Relaxed structures from a DFT study of Ti substituting for Si at the coincidence interface of C54 TiSi2(001) with Ti-terminated TiN(111)

They can include metastable forms and reference structures, such as a clean host or a free molecule. Learned potentials proposed many of the starting structures, and made any amorphous part.

A periodic cell (N57Si83Ti119), relaxed in r2SCAN with the first 59 atoms held:
259
Lattice="11.873 4.1324 0 2.3153 12.3972 0 -0.4881 -0.3071 22.7451" pbc="T T T"
N 1.489 0.721 18.71
N 5.993 2.881 18.668
N 3.136 3.07 18.7
N 7.623 5.269 18.695
N 4.684 5.479 18.718
N 9.222 7.666 18.739
N 3.45 8.088 18.72
N 10.833 10.036 18.676
N 7.937 10.29 18.726
N 2.166 10.709 18.737
N 12.441 12.46 18.709
N 9.554 12.662 18.678
N 6.671 12.865 18.701
N 11.152 15.067 18.676
N 10.489 5.062 18.759
N 1.853 5.725 18.753
N 12.097 7.457 18.769
N 6.315 7.886 18.763
N 5.061 10.464 18.775
Ti 6.109 4.567 19.762
Ti 10.93 11.698 19.77
Ti 0.026 -0.016 19.913
Ti 4.564 2.109 19.883
Ti 1.655 2.391 19.912
Ti 8.968 4.285 19.94
Ti 7.717 6.919 19.888
Ti 4.81 7.104 19.927
Ti 12.232 9.164 19.925
Ti 9.324 9.356 19.869
Ti 3.497 9.743 19.923
Ti 8.077 11.992 19.931
Ti 5.141 12.143 19.874
Ti 12.467 14.15 19.894
Ti 9.672 14.332 19.906
Ti 3.227 4.673 19.955
Ti 10.572 6.721 20.025
Ti 1.941 7.447 19.95
Ti 6.492 9.552 20.028
Si 1.203 1.204 22.134
Si 3.486 2.709 22.093
Si 8.522 5.519 22.101
Si 6.182 6.657 22.086
Si 1.659 9.376 22.079
Si 10.833 9.557 22.088
Si 8.543 10.79 22.101
Si 3.856 11.013 22.117
Si 8.488 13.602 22.071
Si 10.798 15.091 22.109
Si 3.765 5.577 22.229
Si 1.316 6.602 22.236
Ti 6.071 3.892 22.257
Ti 1.279 3.96 22.319
Ti 10.782 3.991 22.339
Ti 3.899 8.213 22.34
Ti 8.494 8.15 22.325
Ti 6.212 12.269 22.303
Ti 10.915 12.4 22.256
Si 10.831 6.714 22.496
Si 6.184 9.599 22.482
Ti 5.429 2.248 1.513
Ti 12.565 14.645 1.527
Si 3.085 3.661 1.619
Si 7.869 3.653 1.578
Si 5.379 4.999 1.593
Ti 7.815 6.379 1.613
Si 3.042 9.105 1.64
Ti 10.192 10.51 1.596
Si 3.074 11.889 1.624
Si 7.856 11.86 1.64
Si 12.617 11.91 1.593
Si 5.358 13.26 1.597
Si 10.122 13.251 1.574
Ti 0.717 2.22 1.717
Si 10.142 5.023 1.69
Ti 3.058 6.384 1.675
Si 5.493 7.766 1.694
Si 10.18 7.771 1.722
Si 7.815 9.113 1.714
Si 12.51 9.116 1.683
Ti 5.401 10.533 1.705
Ti 3.098 2.249 3.745
Si 5.528 3.619 3.703
Si 10.255 11.923 3.726
Si 7.765 13.266 3.712
Si 12.529 13.269 3.735
Ti 10.191 14.641 3.724
Si 0.69 0.822 3.824
Si 0.752 3.642 3.795
Si 10.287 3.622 3.761
Si 3.052 4.984 3.766
Si 7.807 4.965 3.762
Ti 5.464 6.353 3.774
Ti 10.224 6.366 3.829
Si 7.868 7.747 3.807
Si 3.111 7.776 3.778
Si 5.436 9.111 3.813
Si 10.188 9.144 3.785
Ti 3.074 10.509 3.792
Ti 7.839 10.518 3.796
Ti 12.586 10.535 3.767
Si 5.479 11.932 3.799
Ti 4.295 4.293 5.845
Ti 9.01 12.57 5.838
Si 4.358 1.586 5.85
Si 1.884 2.891 5.9
Si 6.644 2.902 5.854
Ti 9.047 4.296 5.912
Si 1.928 5.701 5.881
Si 6.692 5.691 5.901
Si 8.99 7.032 5.944
Si 4.252 7.064 5.887
Ti 6.649 8.406 5.942
Ti 11.401 8.433 5.894
Ti 1.895 8.465 5.894
Si 4.305 9.828 5.929
Si 9.055 9.798 5.9
Si 6.607 11.169 5.898
Si 11.358 11.201 5.878
Ti 4.266 12.573 5.945
Si 11.431 13.978 5.889
Si 11.477 5.688 5.96
Si 13.713 15.322 5.955
Si 4.289 5.711 7.933
Ti 1.99 4.292 8.006
Ti 6.737 4.277 7.994
Si 9.156 5.691 8.047
Si 1.875 7.052 7.989
Si 6.725 9.842 8.03
Si 11.434 9.841 7.981
Si 9.048 11.18 7.957
Ti 6.637 12.605 7.961
Si 9.094 13.933 7.956
Si 2.016 1.567 8.099
Si 4.35 2.99 8.052
Si 6.628 6.962 8.128
Si 11.416 7.094 8.054
Ti 4.311 8.422 8.057
Ti 9.043 8.437 8.09
Si 1.967 9.822 8.099
Si 4.255 11.159 8.076
Ti 11.414 12.573 8.068
Si 11.356 15.302 8.073
Ti 11.492 4.303 8.157
Si 7.886 11.901 9.922
Si 12.6 9.11 9.977
Ti 5.627 2.178 10.075
Ti 0.705 2.29 10.142
Ti 8.042 6.335 10.143
Ti 3.004 6.356 10.132
Ti 5.537 10.517 10.129
Ti 10.233 10.511 10.106
Ti 5.343 5.132 10.16
Si 3.071 8.979 10.217
Ti 12.579 14.762 10.173
Si 7.71 3.705 10.346
Si 5.616 7.862 10.325
Si 10.294 7.908 10.306
Si 7.88 9.132 10.343
Si 12.528 11.975 10.346
Si 10.196 13.137 10.324
Si 5.656 13.277 10.292
Si 3.118 3.508 10.372
Si 10.33 5.018 10.378
Si 3.331 11.816 10.354
Ti 12.141 9.109 12.412
Ti 8.08 11.95 12.402
Ti 4.441 2.174 12.498
Ti 8.995 4.34 12.518
Ti 10.567 6.671 12.499
Ti 1.968 7.429 12.531
Ti 9.333 9.299 12.548
Ti 6.426 9.515 12.531
Ti 3.55 9.875 12.499
Ti 10.945 11.746 12.547
Ti 5.127 12.148 12.524
Ti 9.698 14.385 12.481
Ti -0.084 0.027 12.563
Ti 1.635 2.39 12.6
Ti 6.169 4.522 12.587
Ti 3.237 4.8 12.577
Ti 7.655 6.967 12.621
Ti 4.797 7.136 12.586
Ti 12.55 14.102 12.673
N 2.988 1.421 13.722
N 0.105 1.669 13.741
N 4.604 3.83 13.715
N 1.703 4.071 13.683
N 9.079 6.01 13.741
N 6.19 6.212 13.746
N 10.708 8.367 13.711
N 4.923 8.832 13.71
N 2.096 9.058 13.73
N 12.333 10.777 13.683
N 9.432 10.996 13.684
N 6.562 11.216 13.672
N 11.032 13.398 13.738
N 8.17 13.61 13.666
N 7.505 3.605 13.756
N 3.315 6.45 13.759
N 7.818 8.617 13.752
N 3.653 11.468 13.751
N 12.663 15.79 13.766
Ti 5.968 2.872 14.915
Ti 3.101 3.099 14.949
Ti 1.823 5.705 14.933
Ti 12.092 7.464 14.937
Ti 10.829 10.061 14.908
Ti 7.931 10.28 14.926
Ti 5.062 10.49 14.935
Ti 9.552 12.665 14.907
Ti 6.669 12.878 14.904
Ti 1.484 0.711 14.956
Ti 10.47 5.066 14.961
Ti 7.59 5.282 14.961
Ti 4.716 5.495 14.962
Ti 9.21 7.678 14.959
Ti 6.319 7.888 14.978
Ti 3.434 8.116 14.964
Ti 2.189 10.714 14.974
Ti 12.445 12.45 14.953
Ti 11.161 15.063 14.965
N -0.016 -0.004 16.24
N 4.481 2.146 16.2
N 1.597 2.382 16.23
N 8.985 4.342 16.228
N 6.093 4.545 16.212
N 3.202 4.768 16.221
N 10.599 6.726 16.232
N 7.716 6.947 16.236
N 4.822 7.164 16.238
N 1.949 7.379 16.227
N 12.204 9.117 16.217
N 9.323 9.33 16.214
N 6.442 9.552 16.233
N 3.571 9.774 16.24
N 10.932 11.719 16.199
N 8.049 11.938 16.198
N 5.183 12.158 16.217
N 12.56 14.123 16.229
N 9.667 14.326 16.201
Ti 2.983 1.429 17.489
Ti 0.111 1.661 17.53
Ti 7.487 3.608 17.467
Ti 4.589 3.825 17.472
Ti 1.719 4.046 17.519
Ti 9.101 5.999 17.519
Ti 6.205 6.222 17.493
Ti 3.335 6.425 17.511
Ti 10.721 8.387 17.508
Ti 7.815 8.604 17.523
Ti 4.95 8.833 17.537
Ti 2.055 9.044 17.505
Ti 12.33 10.78 17.473
Ti 9.437 10.983 17.461
Ti 6.561 11.207 17.51
Ti 3.682 11.439 17.5
Ti 11.058 13.393 17.472
Ti 8.183 13.602 17.469
Ti 12.682 15.792 17.52

A periodic cell (N57Si83Ti119), relaxed in r2SCAN with the first 59 atoms held:
259
Lattice="11.873 4.1324 0 2.3153 12.3972 0 -0.4881 -0.3071 22.7451" pbc="T T T"
N 1.489 0.721 18.71
N 5.993 2.881 18.668
N 3.136 3.07 18.7
N 7.623 5.269 18.695
N 4.684 5.479 18.718
N 9.222 7.666 18.739
N 3.45 8.088 18.72
N 10.833 10.036 18.676
N 7.937 10.29 18.726
N 2.166 10.709 18.737
N 12.441 12.46 18.709
N 9.554 12.662 18.678
N 6.671 12.865 18.701
N 11.152 15.067 18.676
N 10.489 5.062 18.759
N 1.853 5.725 18.753
N 12.097 7.457 18.769
N 6.315 7.886 18.763
N 5.061 10.464 18.775
Ti 6.109 4.567 19.762
Ti 10.93 11.698 19.77
Ti 0.026 -0.016 19.913
Ti 4.564 2.109 19.883
Ti 1.655 2.391 19.912
Ti 8.968 4.285 19.94
Ti 7.717 6.919 19.888
Ti 4.81 7.104 19.927
Ti 12.232 9.164 19.925
Ti 9.324 9.356 19.869
Ti 3.497 9.743 19.923
Ti 8.077 11.992 19.931
Ti 5.141 12.143 19.874
Ti 12.467 14.15 19.894
Ti 9.672 14.332 19.906
Ti 3.227 4.673 19.955
Ti 10.572 6.721 20.025
Ti 1.941 7.447 19.95
Ti 6.492 9.552 20.028
Si 1.203 1.204 22.134
Si 3.486 2.709 22.093
Si 8.522 5.519 22.101
Si 6.182 6.657 22.086
Si 1.659 9.376 22.079
Si 10.833 9.557 22.088
Si 8.543 10.79 22.101
Si 3.856 11.013 22.117
Si 8.488 13.602 22.071
Si 10.798 15.091 22.109
Si 3.765 5.577 22.229
Si 1.316 6.602 22.236
Ti 6.071 3.892 22.257
Ti 1.279 3.96 22.319
Ti 10.782 3.991 22.339
Ti 3.899 8.213 22.34
Ti 8.494 8.15 22.325
Ti 6.212 12.269 22.303
Ti 10.915 12.4 22.256
Si 10.831 6.714 22.496
Si 6.184 9.599 22.482
Ti 5.417 2.249 1.523
Ti 12.553 14.645 1.531
Si 7.856 3.644 1.592
Si 3.074 3.659 1.624
Si 5.363 4.991 1.602
Ti 7.798 6.369 1.614
Si 3.03 9.097 1.635
Ti 10.178 10.511 1.594
Si 3.06 11.886 1.624
Si 7.842 11.861 1.641
Si 12.605 11.909 1.592
Si 5.346 13.261 1.59
Si 10.109 13.254 1.578
Ti 0.704 2.216 1.712
Si 10.123 5.014 1.686
Ti 3.044 6.376 1.678
Si 5.474 7.756 1.699
Si 10.165 7.763 1.716
Si 7.803 9.104 1.706
Si 12.497 9.115 1.673
Ti 5.388 10.531 1.698
Ti 3.06 2.242 3.747
Si 5.482 3.621 3.74
Si 10.214 11.925 3.732
Si 7.725 13.263 3.723
Si 12.479 13.271 3.735
Si 0.648 0.817 3.811
Si 0.719 3.642 3.781
Si 10.234 3.624 3.78
Si 3.031 4.978 3.779
Si 7.77 4.954 3.782
Ti 5.432 6.345 3.787
Ti 10.186 6.359 3.821
Si 7.834 7.741 3.793
Si 3.077 7.764 3.786
Si 5.39 9.11 3.795
Si 10.144 9.14 3.769
Ti 3.027 10.509 3.78
Ti 7.793 10.518 3.779
Ti 12.544 10.533 3.755
Si 5.436 11.932 3.786
Ti 10.138 14.641 3.752
Si 4.316 1.595 5.864
Si 1.839 2.876 5.887
Si 6.596 2.928 5.92
Ti 4.238 4.303 5.913
Si 1.876 5.687 5.864
Si 6.665 5.67 5.934
Si 4.2 7.044 5.893
Si 8.953 7.017 5.923
Ti 6.606 8.413 5.905
Ti 11.361 8.434 5.87
Ti 1.846 8.473 5.886
Si 4.25 9.834 5.898
Si 9.01 9.823 5.861
Si 6.568 11.183 5.879
Si 11.327 11.201 5.878
Ti 4.216 12.565 5.927
Ti 8.974 12.585 5.856
Si 11.388 13.979 5.908
Ti 9.013 4.312 5.961
Si 11.422 5.682 5.958
Si 13.667 15.321 5.958
Si 1.816 7.049 7.92
Ti 1.901 4.273 7.979
Si 6.473 7.019 8.039
Si 11.343 7.112 8.015
Ti 4.216 8.438 7.996
Ti 8.922 8.461 7.981
Si 6.636 9.841 7.979
Si 11.326 9.782 7.986
Si 8.98 11.164 7.961
Ti 6.598 12.591 7.965
Si 9.04 13.925 8.005
Si 1.949 1.537 8.066
Si 4.216 2.921 8.069
Si 4.205 5.725 8.077
Si 9.005 5.771 8.137
Si 1.933 9.813 8.101
Si 4.22 11.145 8.065
Ti 11.361 12.555 8.084
Si 11.291 15.283 8.1
Ti 6.591 4.306 8.154
Ti 11.413 4.296 8.167
Si 7.845 11.898 9.937
Si 12.299 8.77 9.969
Ti 0.607 2.048 10.121
Ti 5.572 2.241 10.097
Ti 2.639 6.164 10.078
Ti 5.551 10.526 10.117
Ti 10.195 10.468 10.13
Ti 7.538 6.13 10.179
Ti 9.978 7.615 10.198
Si 5.526 7.91 10.166
Ti 12.633 14.828 10.176
Si 2.886 3.442 10.338
Si 7.892 3.503 10.334
Si 3.059 8.81 10.259
Si 5.604 13.28 10.288
Si 10.129 5.049 10.423
Si 4.985 5.151 10.385
Si 7.845 8.991 10.387
Si 3.335 11.725 10.358
Si 12.444 12.133 10.423
Si 10.093 13.09 10.367
Ti 12.195 9.141 12.443
Ti 8.091 11.96 12.415
Ti 4.442 2.158 12.519
Ti 6.184 4.522 12.53
Ti 3.283 4.789 12.511
Ti 4.843 7.095 12.458
Ti 1.98 7.433 12.515
Ti 6.433 9.517 12.544
Ti 3.562 9.855 12.488
Ti 5.133 12.137 12.522
Ti 9.683 14.376 12.51
Ti -0.075 0.007 12.57
Ti 1.649 2.385 12.573
Ti 8.981 4.316 12.558
Ti 10.614 6.666 12.573
Ti 7.757 6.986 12.63
Ti 9.344 9.321 12.594
Ti 10.94 11.746 12.581
Ti 12.547 14.088 12.664
N 2.984 1.414 13.729
N 4.618 3.826 13.701
N 1.728 4.068 13.673
N 6.227 6.215 13.711
N 3.341 6.447 13.71
N 10.733 8.379 13.714
N 4.938 8.808 13.683
N 2.102 9.053 13.725
N 12.35 10.789 13.694
N 9.432 11.004 13.718
N 6.568 11.213 13.677
N 3.658 11.459 13.748
N 11.037 13.397 13.75
N 8.168 13.609 13.688
N 0.127 1.657 13.76
N 7.499 3.6 13.764
N 9.11 5.998 13.758
N 7.833 8.627 13.768
N 12.67 15.778 13.776
Ti 5.975 2.88 14.92
Ti 3.104 3.1 14.942
Ti 4.731 5.495 14.925
Ti 1.841 5.704 14.914
Ti 12.104 7.463 14.945
Ti 3.457 8.11 14.936
Ti 10.847 10.056 14.924
Ti 7.939 10.279 14.942
Ti 5.064 10.487 14.932
Ti 9.554 12.666 14.927
Ti 6.671 12.871 14.912
Ti 1.489 0.707 14.957
Ti 10.482 5.057 14.979
Ti 7.601 5.28 14.955
Ti 9.223 7.681 14.979
Ti 6.326 7.884 14.959
Ti 2.196 10.705 14.97
Ti 12.453 12.444 14.958
Ti 11.172 15.057 14.975
N -0.008 -0.012 16.245
N 4.483 2.147 16.199
N 1.607 2.381 16.23
N 8.988 4.341 16.233
N 6.094 4.549 16.204
N 3.218 4.771 16.206
N 10.611 6.725 16.24
N 7.722 6.947 16.236
N 4.83 7.159 16.22
N 1.962 7.375 16.216
N 12.223 9.12 16.215
N 9.331 9.332 16.226
N 6.444 9.544 16.23
N 3.576 9.763 16.233
N 10.94 11.721 16.209
N 8.05 11.94 16.209
N 5.187 12.15 16.219
N 12.566 14.119 16.234
N 9.668 14.328 16.209
Ti 2.985 1.427 17.489
Ti 0.116 1.661 17.532
Ti 7.488 3.609 17.468
Ti 4.591 3.827 17.469
Ti 1.726 4.048 17.515
Ti 9.104 5.999 17.523
Ti 6.206 6.221 17.484
Ti 3.339 6.426 17.502
Ti 10.727 8.387 17.511
Ti 7.816 8.602 17.527
Ti 4.952 8.83 17.532
Ti 2.059 9.042 17.502
Ti 12.336 10.78 17.477
Ti 9.439 10.984 17.466
Ti 6.562 11.204 17.512
Ti 3.684 11.434 17.499
Ti 11.06 13.394 17.477
Ti 8.183 13.604 17.473
Ti 12.685 15.79 17.522

A periodic cell (N57Si83Ti119), relaxed in r2SCAN with the first 59 atoms held:
259
Lattice="11.873 4.1324 0 2.3153 12.3972 0 -0.4881 -0.3071 22.7451" pbc="T T T"
N 1.489 0.721 18.71
N 5.993 2.881 18.668
N 3.136 3.07 18.7
N 7.623 5.269 18.695
N 4.684 5.479 18.718
N 9.222 7.666 18.739
N 3.45 8.088 18.72
N 10.833 10.036 18.676
N 7.937 10.29 18.726
N 2.166 10.709 18.737
N 12.441 12.46 18.709
N 9.554 12.662 18.678
N 6.671 12.865 18.701
N 11.152 15.067 18.676
N 10.489 5.062 18.759
N 1.853 5.725 18.753
N 12.097 7.457 18.769
N 6.315 7.886 18.763
N 5.061 10.464 18.775
Ti 6.109 4.567 19.762
Ti 10.93 11.698 19.77
Ti 0.026 -0.016 19.913
Ti 4.564 2.109 19.883
Ti 1.655 2.391 19.912
Ti 8.968 4.285 19.94
Ti 7.717 6.919 19.888
Ti 4.81 7.104 19.927
Ti 12.232 9.164 19.925
Ti 9.324 9.356 19.869
Ti 3.497 9.743 19.923
Ti 8.077 11.992 19.931
Ti 5.141 12.143 19.874
Ti 12.467 14.15 19.894
Ti 9.672 14.332 19.906
Ti 3.227 4.673 19.955
Ti 10.572 6.721 20.025
Ti 1.941 7.447 19.95
Ti 6.492 9.552 20.028
Si 1.203 1.204 22.134
Si 3.486 2.709 22.093
Si 8.522 5.519 22.101
Si 6.182 6.657 22.086
Si 1.659 9.376 22.079
Si 10.833 9.557 22.088
Si 8.543 10.79 22.101
Si 3.856 11.013 22.117
Si 8.488 13.602 22.071
Si 10.798 15.091 22.109
Si 3.765 5.577 22.229
Si 1.316 6.602 22.236
Ti 6.071 3.892 22.257
Ti 1.279 3.96 22.319
Ti 10.782 3.991 22.339
Ti 3.899 8.213 22.34
Ti 8.494 8.15 22.325
Ti 6.212 12.269 22.303
Ti 10.915 12.4 22.256
Si 10.831 6.714 22.496
Si 6.184 9.599 22.482
Ti 5.423 2.266 1.524
Ti 12.558 14.66 1.525
Si 3.081 3.68 1.627
Si 7.861 3.668 1.588
Si 5.369 5.011 1.608
Ti 7.804 6.392 1.618
Si 3.036 9.111 1.633
Ti 10.183 10.526 1.596
Si 3.067 11.903 1.62
Si 7.846 11.875 1.647
Si 12.61 11.92 1.591
Si 5.353 13.275 1.59
Si 10.116 13.264 1.578
Ti 0.711 2.231 1.714
Si 10.129 5.039 1.687
Ti 3.051 6.387 1.679
Si 5.482 7.771 1.705
Si 10.173 7.78 1.722
Si 7.806 9.124 1.714
Si 12.498 9.128 1.67
Ti 5.393 10.545 1.699
Ti 3.068 2.263 3.744
Si 5.484 3.645 3.739
Si 10.221 11.939 3.734
Si 7.734 13.287 3.725
Si 12.481 13.292 3.723
Ti 10.142 14.667 3.737
Si 0.658 0.841 3.818
Si 10.239 3.645 3.762
Si 0.723 3.66 3.78
Si 3.018 5.003 3.802
Si 7.766 4.986 3.784
Ti 5.429 6.369 3.806
Ti 10.187 6.384 3.833
Si 3.085 7.78 3.777
Si 7.837 7.766 3.813
Si 5.399 9.128 3.802
Si 10.148 9.163 3.781
Ti 3.034 10.528 3.773
Ti 7.805 10.538 3.797
Ti 12.549 10.547 3.755
Si 5.448 11.95 3.79
Ti 8.991 12.619 5.848
Si 4.325 1.633 5.865
Si 1.859 2.923 5.872
Si 6.616 2.967 5.908
Ti 4.269 4.344 5.92
Ti 9.022 4.35 5.932
Si 1.878 5.756 5.908
Si 4.167 7.086 5.927
Ti 6.604 8.442 5.928
Ti 11.358 8.45 5.871
Ti 1.853 8.511 5.855
Si 9.016 9.836 5.896
Si 4.269 9.878 5.892
Si 6.576 11.21 5.894
Si 11.401 11.246 5.908
Ti 4.234 12.603 5.931
Si 11.395 14.036 5.882
Si 13.682 15.361 5.933
Si 6.686 5.716 5.95
Si 11.438 5.714 5.963
Si 8.944 7.06 5.955
Si 11.344 9.846 7.944
Ti 1.9 4.264 7.985
Si 11.328 7.125 8.028
Ti 4.313 8.51 8.016
Si 1.912 9.842 8.033
Si 6.687 9.874 8.014
Si 8.995 11.219 7.951
Ti 6.594 12.636 7.967
Si 9.031 13.988 7.98
Si 1.948 1.593 8.083
Si 4.239 2.974 8.076
Ti 6.604 4.348 8.145
Si 9.047 5.734 8.104
Si 4.194 5.794 8.08
Si 6.549 7.064 8.113
Ti 9.005 8.488 8.088
Si 4.198 11.193 8.06
Ti 11.298 12.666 8.073
Si 11.306 15.351 8.091
Ti 11.429 4.328 8.155
Ti 1.718 7.146 8.214
Si 7.863 11.951 9.924
Si 12.582 9.219 9.955
Ti 5.595 2.28 10.1
Ti 0.605 2.364 10.119
Ti 5.514 10.587 10.108
Ti 10.232 10.564 10.095
Ti 7.809 6.318 10.184
Si 5.519 7.964 10.249
Si 2.985 8.99 10.159
Ti 12.651 14.855 10.167
Si 2.993 3.505 10.335
Si 7.866 3.625 10.32
Si 5.199 5.137 10.329
Ti 2.974 6.355 10.257
Si 10.161 7.923 10.329
Si 7.862 9.19 10.332
Si 3.373 11.973 10.333
Si 5.648 13.316 10.309
Si 10.211 5.114 10.359
Si 10.151 13.174 10.369
Si 12.45 12.11 10.471
Ti 12.168 9.105 12.413
Ti 8.087 11.934 12.401
Ti -0.086 0.019 12.545
Ti 4.449 2.146 12.523
Ti 9.004 4.332 12.524
Ti 3.285 4.779 12.535
Ti 10.589 6.683 12.497
Ti 4.851 7.073 12.508
Ti 6.429 9.489 12.506
Ti 3.559 9.837 12.464
Ti 5.139 12.132 12.527
Ti 9.69 14.383 12.51
Ti 1.647 2.375 12.566
Ti 6.198 4.513 12.555
Ti 1.975 7.398 12.592
Ti 9.339 9.306 12.562
Ti 10.941 11.736 12.577
Ti 12.549 14.076 12.65
Ti 7.729 6.956 12.676
N 2.988 1.407 13.727
N 0.116 1.658 13.729
N 4.627 3.814 13.705
N 1.726 4.057 13.669
N 6.223 6.196 13.738
N 10.723 8.37 13.714
N 4.933 8.799 13.686
N 2.103 9.052 13.724
N 12.34 10.762 13.7
N 9.432 10.991 13.703
N 6.565 11.199 13.666
N 3.653 11.449 13.725
N 11.039 13.392 13.749
N 8.175 13.597 13.68
N 7.517 3.599 13.762
N 9.112 5.998 13.756
N 3.345 6.431 13.752
N 7.83 8.623 13.755
N 12.673 15.773 13.76
Ti 1.49 0.697 14.947
Ti 5.979 2.87 14.921
Ti 3.108 3.089 14.943
Ti 4.734 5.484 14.948
Ti 1.835 5.688 14.931
Ti 12.101 7.451 14.927
Ti 10.844 10.055 14.92
Ti 7.933 10.27 14.93
Ti 5.064 10.478 14.92
Ti 9.554 12.66 14.919
Ti 6.675 12.866 14.908
Ti 10.48 5.059 14.961
Ti 7.605 5.269 14.967
Ti 9.223 7.677 14.975
Ti 6.328 7.881 14.967
Ti 3.453 8.102 14.951
Ti 2.197 10.7 14.959
Ti 12.453 12.443 14.965
Ti 11.175 15.055 14.966
N -0.008 -0.013 16.237
N 4.484 2.14 16.199
N 1.604 2.375 16.222
N 8.995 4.336 16.231
N 6.099 4.541 16.212
N 3.215 4.761 16.215
N 10.61 6.721 16.233
N 7.723 6.943 16.239
N 4.83 7.156 16.229
N 1.959 7.37 16.224
N 12.215 9.111 16.215
N 9.327 9.328 16.221
N 6.442 9.544 16.229
N 3.576 9.764 16.231
N 10.938 11.715 16.206
N 8.05 11.935 16.204
N 5.184 12.146 16.212
N 12.568 14.118 16.23
N 9.673 14.322 16.206
Ti 2.984 1.425 17.487
Ti 0.115 1.659 17.527
Ti 7.491 3.606 17.468
Ti 4.591 3.823 17.471
Ti 1.723 4.044 17.516
Ti 9.106 5.997 17.522
Ti 6.207 6.22 17.49
Ti 3.338 6.423 17.508
Ti 10.725 8.384 17.507
Ti 7.817 8.601 17.527
Ti 4.952 8.829 17.531
Ti 2.059 9.042 17.503
Ti 12.334 10.778 17.479
Ti 9.438 10.981 17.463
Ti 6.56 11.204 17.508
Ti 3.684 11.433 17.497
Ti 11.06 13.391 17.474
Ti 8.183 13.602 17.472
Ti 12.686 15.789 17.517
